Relaxed structures: amorphous Y0.5Zr0.5O1.5N0.17 on 4H-SiC

The learned potential PET-MAD made the insulator by melting and quenching. DFT then relaxed each cell, the stacks only partly.

A periodic stack with two interfaces, and hydrogen caps where the channel is cut (C120H24N7O61Si120Y17Zr17), relaxed in r2SCAN:
366
Lattice="9.2284 5.328 0 -9.2284 5.328 0 0 0 44.382" pbc="T T T"
Si 1.583 2.645 0.008
Si 0.019 5.31 0.036
Si 3.081 5.333 0.047
Si 1.499 7.976 0.059
C -3.046 1.782 0.613
C 0.049 1.752 0.612
C -4.611 4.425 0.597
C -1.512 4.42 0.637
C 1.556 4.418 0.638
C 4.63 4.454 0.629
C -6.115 7.083 0.597
C -3.08 7.086 0.568
C 3.079 7.112 0.612
C -1.518 9.756 0.573
C 1.539 9.762 0.596
C -0.011 7.087 0.663
Si -3.071 1.778 2.504
Si 0.009 1.769 2.502
Si -7.692 4.443 2.501
Si -4.616 4.437 2.502
Si -1.534 4.435 2.517
Si 1.539 4.432 2.523
Si 4.619 4.44 2.515
Si -6.144 7.097 2.505
Si -3.079 7.101 2.495
Si -0.006 7.103 2.532
Si 3.079 7.107 2.516
Si -1.53 9.767 2.485
C -1.538 0.888 3.142
C 1.538 0.888 3.142
C -6.152 3.552 3.142
C -3.076 3.552 3.142
C 0 3.552 3.142
C 3.076 3.552 3.142
C 6.152 3.552 3.142
C -4.614 6.216 3.142
C -1.538 6.216 3.142
C 1.538 6.216 3.142
C 4.614 6.216 3.142
C 0 8.88 3.142
Si -1.538 0.888 5.036
Si 1.538 0.888 5.036
Si -6.152 3.552 5.036
Si -3.076 3.552 5.036
Si 0 3.552 5.036
Si 3.076 3.552 5.036
Si 6.152 3.552 5.036
Si -4.614 6.216 5.036
Si -1.538 6.216 5.036
Si 1.538 6.216 5.036
Si 4.614 6.216 5.036
Si 0 8.88 5.036
C -3.076 1.776 5.666
C 0 1.776 5.666
C 3.076 1.776 5.666
C -7.69 4.44 5.666
C -4.614 4.44 5.666
C -1.538 4.44 5.666
C 1.538 4.44 5.666
C 4.614 4.44 5.666
C 7.69 4.44 5.666
C -3.076 7.104 5.666
C 0 7.104 5.666
C 3.076 7.104 5.666
Si -3.076 1.776 7.554
Si 0 1.776 7.554
Si 3.076 1.776 7.554
Si -7.69 4.44 7.554
Si -4.614 4.44 7.554
Si -1.538 4.44 7.554
Si 1.538 4.44 7.554
Si 4.614 4.44 7.554
Si 7.69 4.44 7.554
Si -3.076 7.104 7.554
Si 0 7.104 7.554
Si 3.076 7.104 7.554
C 0 0 8.178
C -4.614 2.664 8.178
C -1.538 2.664 8.178
C 1.538 2.664 8.178
C 4.614 2.664 8.178
C -6.152 5.328 8.178
C -3.076 5.328 8.178
C 0 5.328 8.178
C 3.076 5.328 8.178
C 6.152 5.328 8.178
C -1.538 7.992 8.178
C 1.538 7.992 8.178
Si 0 0 10.071
Si -4.614 2.664 10.071
Si -1.538 2.664 10.071
Si 1.538 2.664 10.071
Si 4.614 2.664 10.071
Si -6.152 5.328 10.071
Si -3.076 5.328 10.071
Si 0 5.328 10.071
Si 3.076 5.328 10.071
Si 6.152 5.328 10.071
Si -1.538 7.992 10.071
Si 1.538 7.992 10.071
C -3.076 1.776 10.702
C 0 1.776 10.702
C 3.076 1.776 10.702
C -7.69 4.44 10.702
C -4.614 4.44 10.702
C -1.538 4.44 10.702
C 1.538 4.44 10.702
C 4.614 4.44 10.702
C 7.69 4.44 10.702
C -3.076 7.104 10.702
C 0 7.104 10.702
C 3.076 7.104 10.702
H -3.076 1.776 11.772
H 0 1.776 11.772
H 3.076 1.776 11.772
H -7.69 4.44 11.772
H -4.614 4.44 11.772
H -1.538 4.44 11.772
H 1.538 4.44 11.772
H 4.614 4.44 11.772
H 7.69 4.44 11.772
H -3.076 7.104 11.772
H 0 7.104 11.772
H 3.076 7.104 11.772
H -3.076 1.776 15.632
H 0 1.776 15.632
H 3.076 1.776 15.632
H -7.69 4.44 15.632
H -4.614 4.44 15.632
H -1.538 4.44 15.632
H 1.538 4.44 15.632
H 4.614 4.44 15.632
H 7.69 4.44 15.632
H -3.076 7.104 15.632
H 0 7.104 15.632
H 3.076 7.104 15.632
C -3.076 1.776 16.702
C 0 1.776 16.702
C 3.076 1.776 16.702
C -7.69 4.44 16.702
C -4.614 4.44 16.702
C -1.538 4.44 16.702
C 1.538 4.44 16.702
C 4.614 4.44 16.702
C 7.69 4.44 16.702
C -3.076 7.104 16.702
C 0 7.104 16.702
C 3.076 7.104 16.702
Si 0 0 17.333
Si -4.614 2.664 17.333
Si -1.538 2.664 17.333
Si 1.538 2.664 17.333
Si 4.614 2.664 17.333
Si -6.152 5.328 17.333
Si -3.076 5.328 17.333
Si 0 5.328 17.333
Si 3.076 5.328 17.333
Si 6.152 5.328 17.333
Si -1.538 7.992 17.333
Si 1.538 7.992 17.333
C 0 0 19.227
C -4.614 2.664 19.227
C -1.538 2.664 19.227
C 1.538 2.664 19.227
C 4.614 2.664 19.227
C -6.152 5.328 19.227
C -3.076 5.328 19.227
C 0 5.328 19.227
C 3.076 5.328 19.227
C 6.152 5.328 19.227
C -1.538 7.992 19.227
C 1.538 7.992 19.227
Si -3.076 1.776 19.85
Si 0 1.776 19.85
Si 3.076 1.776 19.85
Si -7.69 4.44 19.85
Si -4.614 4.44 19.85
Si -1.538 4.44 19.85
Si 1.538 4.44 19.85
Si 4.614 4.44 19.85
Si 7.69 4.44 19.85
Si -3.076 7.104 19.85
Si 0 7.104 19.85
Si 3.076 7.104 19.85
C -3.076 1.776 21.738
C 0 1.776 21.738
C 3.076 1.776 21.738
C -7.69 4.44 21.738
C -4.614 4.44 21.738
C -1.538 4.44 21.738
C 1.538 4.44 21.738
C 4.614 4.44 21.738
C 7.69 4.44 21.738
C -3.076 7.104 21.738
C 0 7.104 21.738
C 3.076 7.104 21.738
Si -1.538 0.888 22.369
Si 1.538 0.888 22.369
Si -6.152 3.552 22.369
Si -3.076 3.552 22.369
Si 0 3.552 22.369
Si 3.076 3.552 22.369
Si 6.152 3.552 22.369
Si -4.614 6.216 22.369
Si -1.538 6.216 22.369
Si 1.538 6.216 22.369
Si 4.614 6.216 22.369
Si 0 8.88 22.369
C -1.538 0.888 24.262
C 1.538 0.888 24.262
C -6.152 3.552 24.262
C -3.076 3.552 24.262
C 0 3.552 24.262
C 3.076 3.552 24.262
C 6.152 3.552 24.262
C -4.614 6.216 24.262
C -1.538 6.216 24.262
C 1.538 6.216 24.262
C 4.614 6.216 24.262
C 0 8.88 24.262
Si -3.063 1.776 24.901
Si -0.003 1.78 24.922
Si 3.065 1.774 24.889
Si -4.622 4.442 24.884
Si -1.539 4.438 24.903
Si 1.534 4.438 24.891
Si 4.62 4.447 24.883
Si -3.078 7.102 24.894
Si -0.009 7.109 24.907
Si 3.066 7.103 24.87
Si -1.535 9.764 24.927
Si 1.533 9.769 24.907
C 3.044 7.104 26.732
C -3.05 1.788 26.806
C -0.009 1.797 26.843
C 3.041 1.783 26.794
C -4.644 4.437 26.77
C 1.526 4.449 26.783
C -1.547 4.451 26.788
C 4.615 4.465 26.768
C -3.112 7.098 26.78
C -0.037 7.12 26.803
C 1.52 9.776 26.802
C -1.541 9.76 26.855
Si 4.581 2.687 27.338
Si 4.592 7.968 27.3
Si 1.522 2.699 27.439
Si -6.174 5.331 27.395
Si -3.099 5.308 27.41
Si 3.062 5.349 27.354
Si 6.152 5.338 27.439
Si -0.015 5.353 27.411
Si 1.508 7.984 27.426
Si 0.002 0.016 27.5
Si -1.522 2.716 27.503
Si -1.593 7.957 27.476
O 4.562 7.875 28.923
O 4.46 2.75 28.978
O -3.171 5.275 29.019
O 0.02 5.34 29.023
O 3.087 5.309 28.993
O 1.569 7.985 29.04
O -6.218 5.361 29.105
O 6.184 5.376 29.106
O -1.786 7.903 29.131
N 0.098 0.103 29.24
O 1.545 2.726 29.164
O -1.477 2.801 29.181
Y 3.115 8.747 30.218
Zr 1.5 0.971 30.308
Y -3.142 1.949 30.342
Zr 3.761 4.147 30.392
Y -3.639 6.777 30.38
Y -1.49 9.609 30.414
Y 0.137 4.135 30.62
O 5.581 3.627 31.179
O -4.195 3.566 31.352
O -5.785 7.154 31.413
O 4.217 5.909 31.647
O 2.175 4.144 31.729
O -7.475 4.55 31.674
O 7.222 6.111 31.946
O 0.682 1.992 32.116
O 0.34 5.921 32.079
O -2.771 6.196 32.402
O -1.443 8.827 32.601
Y 5.706 4.758 33.003
Y 2.471 6.07 33.002
Zr 2.459 2.456 33.066
Zr -1.021 6.974 33.058
Y -3.848 4.439 33.191
O -1.649 3.593 33.573
Zr 1.844 9.569 33.585
Zr -1.292 1.654 33.716
O 3.474 8.359 33.756
O 3.571 4.158 33.932
O -5.84 5.803 33.901
O 0.896 7.751 33.976
O 6.017 6.549 34.295
O -8.923 5.469 34.359
O -1.103 6.402 35.026
N 1.898 2.399 35.258
O 2.653 6.258 35.425
O -3.806 4.47 35.464
Y 4.53 7.614 35.713
Y -1.407 4.276 35.779
Zr -5.118 6.275 35.898
Zr 0.646 6.984 35.943
N -1.058 2.04 35.965
Zr 2.746 4.124 35.962
Zr 0.641 0.9 36.193
O 4.374 2.877 36.487
O 0.736 4.902 36.519
O 0.825 8.856 36.653
O -6.626 5.55 36.927
O 5.598 6.308 37.229
N -4.103 6.059 37.813
O -0.6 6.92 37.807
O 3.778 8.266 37.844
Zr -1.936 1.769 37.971
O -1.714 4.003 38.031
O 3.013 4.466 38.042
N -0.345 0.434 38.247
Zr -5.564 4.789 38.642
Zr 0.28 9.176 38.633
Zr 4.359 2.702 38.739
Zr -2.173 6.048 38.7
Y 0.834 4.908 38.872
Y 4.186 6.273 38.959
O -7.364 4.44 39.79
O 6.222 7.01 39.773
N -5.99 6.933 39.925
O -3.196 7.413 39.943
O 4.551 4.316 40.201
N 1.873 6.541 40.21
O -0.708 8.528 40.234
O 1.231 3.401 40.324
O -1.035 5.475 40.256
O -4.544 4.286 40.353
Y 1.167 1.169 41.12
Y 6.651 3.936 41.312
Y -2.797 3.192 41.428
Zr 0.047 6.823 41.444
Y 2.893 8.472 41.442
Zr 2.85 3.933 41.453
Y -4.466 6.251 41.531
O 0.093 0.055 42.634
O -6.192 5.26 42.644
O 1.787 2.625 42.732
O -4.585 2.657 42.699
O 4.593 2.825 42.666
O -3.041 5.129 42.728
O 6.179 5.363 42.74
O -1.523 7.863 42.701
O -1.344 2.625 42.762
O 3.03 5.325 42.79
O 0.08 5.39 42.796
O 1.354 7.939 42.785
Si -9.213 5.325 44.269
Si -6.158 5.299 44.339
Si -1.466 2.643 44.376
Si 4.623 2.704 44.366
Si -3.041 5.272 44.373
Si 6.174 5.345 44.353
Si -1.528 7.964 44.364
Si 4.642 7.971 44.369

A periodic stack with two interfaces, and hydrogen caps where the channel is cut (C120H24N7O61Si120Y17Zr17), relaxed in r2SCAN:
366
Lattice="9.2284 5.328 0 -9.2284 5.328 0 0 0 44.4575" pbc="T T T"
Si 1.499 2.672 0.03
Si -0.006 5.287 0.033
Si -9.153 5.354 0.045
Si -1.482 8.002 0.012
Si -1.564 2.664 0.09
C -6.129 7.093 0.497
C -7.633 4.411 0.602
C -4.559 4.422 0.605
C 4.653 4.446 0.585
C -3.046 7.116 0.595
C 0.015 7.079 0.624
C 3.096 7.094 0.596
C 6.15 7.077 0.638
C -1.486 9.773 0.615
C -0.002 1.788 0.68
C -1.539 4.443 0.664
C 1.542 4.425 0.66
Si -0.002 1.78 2.54
Si -4.604 4.433 2.502
Si -1.541 4.444 2.533
Si 1.537 4.437 2.527
Si 4.623 4.442 2.494
Si -6.147 7.101 2.478
Si -3.071 7.106 2.505
Si 0.003 7.099 2.513
Si 3.08 7.103 2.494
Si 6.146 7.095 2.517
Si -1.531 9.769 2.507
Si 1.553 9.757 2.5
C -1.538 0.888 3.142
C 1.538 0.888 3.142
C -6.152 3.552 3.142
C -3.076 3.552 3.142
C 0 3.552 3.142
C 3.076 3.552 3.142
C 6.152 3.552 3.142
C -4.614 6.216 3.142
C -1.538 6.216 3.142
C 1.538 6.216 3.142
C 4.614 6.216 3.142
C 0 8.88 3.142
Si -1.538 0.888 5.036
Si 1.538 0.888 5.036
Si -6.152 3.552 5.036
Si -3.076 3.552 5.036
Si 0 3.552 5.036
Si 3.076 3.552 5.036
Si 6.152 3.552 5.036
Si -4.614 6.216 5.036
Si -1.538 6.216 5.036
Si 1.538 6.216 5.036
Si 4.614 6.216 5.036
Si 0 8.88 5.036
C -3.076 1.776 5.666
C 0 1.776 5.666
C 3.076 1.776 5.666
C -7.69 4.44 5.666
C -4.614 4.44 5.666
C -1.538 4.44 5.666
C 1.538 4.44 5.666
C 4.614 4.44 5.666
C 7.69 4.44 5.666
C -3.076 7.104 5.666
C 0 7.104 5.666
C 3.076 7.104 5.666
Si -3.076 1.776 7.554
Si 0 1.776 7.554
Si 3.076 1.776 7.554
Si -7.69 4.44 7.554
Si -4.614 4.44 7.554
Si -1.538 4.44 7.554
Si 1.538 4.44 7.554
Si 4.614 4.44 7.554
Si 7.69 4.44 7.554
Si -3.076 7.104 7.554
Si 0 7.104 7.554
Si 3.076 7.104 7.554
C 0 0 8.178
C -4.614 2.664 8.178
C -1.538 2.664 8.178
C 1.538 2.664 8.178
C 4.614 2.664 8.178
C -6.152 5.328 8.178
C -3.076 5.328 8.178
C 0 5.328 8.178
C 3.076 5.328 8.178
C 6.152 5.328 8.178
C -1.538 7.992 8.178
C 1.538 7.992 8.178
Si 0 0 10.071
Si -4.614 2.664 10.071
Si -1.538 2.664 10.071
Si 1.538 2.664 10.071
Si 4.614 2.664 10.071
Si -6.152 5.328 10.071
Si -3.076 5.328 10.071
Si 0 5.328 10.071
Si 3.076 5.328 10.071
Si 6.152 5.328 10.071
Si -1.538 7.992 10.071
Si 1.538 7.992 10.071
C -3.076 1.776 10.702
C 0 1.776 10.702
C 3.076 1.776 10.702
C -7.69 4.44 10.702
C -4.614 4.44 10.702
C -1.538 4.44 10.702
C 1.538 4.44 10.702
C 4.614 4.44 10.702
C 7.69 4.44 10.702
C -3.076 7.104 10.702
C 0 7.104 10.702
C 3.076 7.104 10.702
H -3.076 1.776 11.772
H 0 1.776 11.772
H 3.076 1.776 11.772
H -7.69 4.44 11.772
H -4.614 4.44 11.772
H -1.538 4.44 11.772
H 1.538 4.44 11.772
H 4.614 4.44 11.772
H 7.69 4.44 11.772
H -3.076 7.104 11.772
H 0 7.104 11.772
H 3.076 7.104 11.772
H -3.076 1.776 15.632
H 0 1.776 15.632
H 3.076 1.776 15.632
H -7.69 4.44 15.632
H -4.614 4.44 15.632
H -1.538 4.44 15.632
H 1.538 4.44 15.632
H 4.614 4.44 15.632
H 7.69 4.44 15.632
H -3.076 7.104 15.632
H 0 7.104 15.632
H 3.076 7.104 15.632
C -3.076 1.776 16.702
C 0 1.776 16.702
C 3.076 1.776 16.702
C -7.69 4.44 16.702
C -4.614 4.44 16.702
C -1.538 4.44 16.702
C 1.538 4.44 16.702
C 4.614 4.44 16.702
C 7.69 4.44 16.702
C -3.076 7.104 16.702
C 0 7.104 16.702
C 3.076 7.104 16.702
Si 0 0 17.333
Si -4.614 2.664 17.333
Si -1.538 2.664 17.333
Si 1.538 2.664 17.333
Si 4.614 2.664 17.333
Si -6.152 5.328 17.333
Si -3.076 5.328 17.333
Si 0 5.328 17.333
Si 3.076 5.328 17.333
Si 6.152 5.328 17.333
Si -1.538 7.992 17.333
Si 1.538 7.992 17.333
C 0 0 19.227
C -4.614 2.664 19.227
C -1.538 2.664 19.227
C 1.538 2.664 19.227
C 4.614 2.664 19.227
C -6.152 5.328 19.227
C -3.076 5.328 19.227
C 0 5.328 19.227
C 3.076 5.328 19.227
C 6.152 5.328 19.227
C -1.538 7.992 19.227
C 1.538 7.992 19.227
Si -3.076 1.776 19.85
Si 0 1.776 19.85
Si 3.076 1.776 19.85
Si -7.69 4.44 19.85
Si -4.614 4.44 19.85
Si -1.538 4.44 19.85
Si 1.538 4.44 19.85
Si 4.614 4.44 19.85
Si 7.69 4.44 19.85
Si -3.076 7.104 19.85
Si 0 7.104 19.85
Si 3.076 7.104 19.85
C -3.076 1.776 21.738
C 0 1.776 21.738
C 3.076 1.776 21.738
C -7.69 4.44 21.738
C -4.614 4.44 21.738
C -1.538 4.44 21.738
C 1.538 4.44 21.738
C 4.614 4.44 21.738
C 7.69 4.44 21.738
C -3.076 7.104 21.738
C 0 7.104 21.738
C 3.076 7.104 21.738
Si -1.538 0.888 22.369
Si 1.538 0.888 22.369
Si -6.152 3.552 22.369
Si -3.076 3.552 22.369
Si 0 3.552 22.369
Si 3.076 3.552 22.369
Si 6.152 3.552 22.369
Si -4.614 6.216 22.369
Si -1.538 6.216 22.369
Si 1.538 6.216 22.369
Si 4.614 6.216 22.369
Si 0 8.88 22.369
C -1.538 0.888 24.262
C 1.538 0.888 24.262
C -6.152 3.552 24.262
C -3.076 3.552 24.262
C 0 3.552 24.262
C 3.076 3.552 24.262
C 6.152 3.552 24.262
C -4.614 6.216 24.262
C -1.538 6.216 24.262
C 1.538 6.216 24.262
C 4.614 6.216 24.262
C 0 8.88 24.262
Si -0.003 1.779 24.902
Si -4.62 4.441 24.895
Si -1.547 4.448 24.882
Si 1.533 4.44 24.885
Si 4.611 4.437 24.893
Si -6.153 7.101 24.906
Si -3.077 7.106 24.918
Si -0.006 7.103 24.901
Si 3.073 7.101 24.883
Si 6.143 7.101 24.873
Si -1.535 9.768 24.895
Si 1.537 9.766 24.914
C 6.11 7.098 26.741
C -0.024 1.799 26.815
C 3.061 1.776 26.823
C -4.64 4.442 26.788
C 1.514 4.441 26.772
C 4.591 4.439 26.797
C -1.578 4.462 26.756
C 7.686 4.451 26.779
C -3.095 7.116 26.835
C -0.023 7.097 26.778
C 3.058 7.099 26.757
C 1.525 9.766 26.836
Si -0.021 0.016 27.412
Si -1.622 2.695 27.362
Si 1.526 2.684 27.416
Si 4.594 2.671 27.449
Si -3.109 5.327 27.414
Si -0.042 5.325 27.385
Si 3.039 5.341 27.365
Si 6.144 5.337 27.357
Si 1.516 7.945 27.425
Si 4.581 7.982 27.386
Si -6.16 5.326 27.452
Si -1.527 8.004 27.49
O -1.799 2.761 28.952
O -0.033 5.238 29.022
O 2.991 5.307 29.032
O 6.129 5.306 29.015
O 1.564 7.843 29.032
O 4.545 8.023 29.024
O -0.031 0.078 29.098
O 1.567 2.712 29.098
O 4.507 2.717 29.131
O -6.121 5.35 29.142
O -3.225 5.309 29.079
N -1.497 8.109 29.177
Y -0.345 2.207 30.287
Zr 7.67 4.472 30.342
Zr -4.345 4.059 30.398
Zr 4.563 4.759 30.351
Y 1.65 9.413 30.413
Zr 1.328 5.102 30.462
Zr 3.027 1.958 30.583
Y -2.716 6.897 30.554
O 6.049 3.66 31.272
N 2.956 3.904 31.419
O -4.684 6.204 31.44
O 1.468 1.049 31.464
O 0.037 3.924 31.643
N 7.634 6.238 31.605
O 4.55 6.318 31.555
O -5.875 3.859 31.725
O -0.082 9.274 31.729
O 1.371 6.499 31.85
N -3.044 3.714 31.992
O -1.583 6.301 32.382
Zr 6.159 7.072 32.655
Zr -1.368 4.452 33.085
Y 0.028 0.601 33.206
Y 3.013 5.747 33.167
Y -0.069 7.683 33.22
Y -4.815 4.972 33.515
O -1.5 2.182 34.094
O 4.855 6.441 34.145
O 1.744 7.298 34.54
O -0.108 9.506 34.459
N -2.918 4.526 34.709
O -7.651 6.187 34.835
O -4.616 6.835 34.889
O -0.134 4.337 34.959
O 2.512 4.738 35.099
O -5.832 3.925 35.232
O -1.009 6.824 35.184
Y 2.737 2.568 35.377
Zr 1.455 9.502 35.711
Zr -2.823 6.341 35.836
Zr -1.738 3.317 35.916
Zr 0.907 6.001 35.917
Y 4.173 7.316 35.913
O -3.151 2.112 36.91
O 0.611 8.07 37.035
O -2.257 4.923 37.265
O 2.794 6.483 37.354
O 2.378 2.545 37.536
O -3.256 7.546 37.502
O -7.365 5.004 37.578
O 0.425 5.326 37.738
O -0.656 2.72 37.879
O 8.207 5.304 38.223
Y -1.25 8.438 38.386
Zr 0.783 1.137 38.478
Y 2.29 4.637 38.735
Y -5.085 6.99 38.685
Y -2.282 1.686 38.839
Y 2.208 8.199 38.869
Zr -1.051 4.796 39.015
O -5.157 3.572 39.802
O -7.053 6.387 39.851
O -1.579 6.541 39.861
O 0.379 8.609 39.936
O 3.748 3.373 39.978
O 2.857 6.237 40.159
O -2.263 3.558 40.291
N 0.594 4.407 40.287
O -0.508 1.366 40.363
O -2.634 8.997 40.424
O -4.327 6.161 40.608
Zr -4.216 4.115 41.396
Y 4.636 4.843 41.43
Zr -2.711 7.174 41.423
Y -0.744 9.869 41.389
Zr -0.309 3.041 41.572
Zr 1.491 6.071 41.707
Y -6.235 7.049 41.698
O -5.859 5.178 42.738
N 2.95 5.215 42.75
O -4.439 8.08 42.705
O -4.529 2.692 42.765
O 1.34 2.667 42.816
O -0.025 5.151 42.844
O 6.321 5.301 42.756
O -2.987 5.45 42.766
O 1.447 7.795 42.784
O -1.458 8.03 42.8
O 0.255 0.158 42.91
O -1.674 2.744 42.934
Si -6.082 5.253 44.39
Si -3.03 5.336 44.437
Si 3.071 5.302 44.447
Si 6.222 5.333 44.398
Si -4.552 8.023 44.41
Si 1.548 7.955 44.418
Si 4.643 7.966 44.419
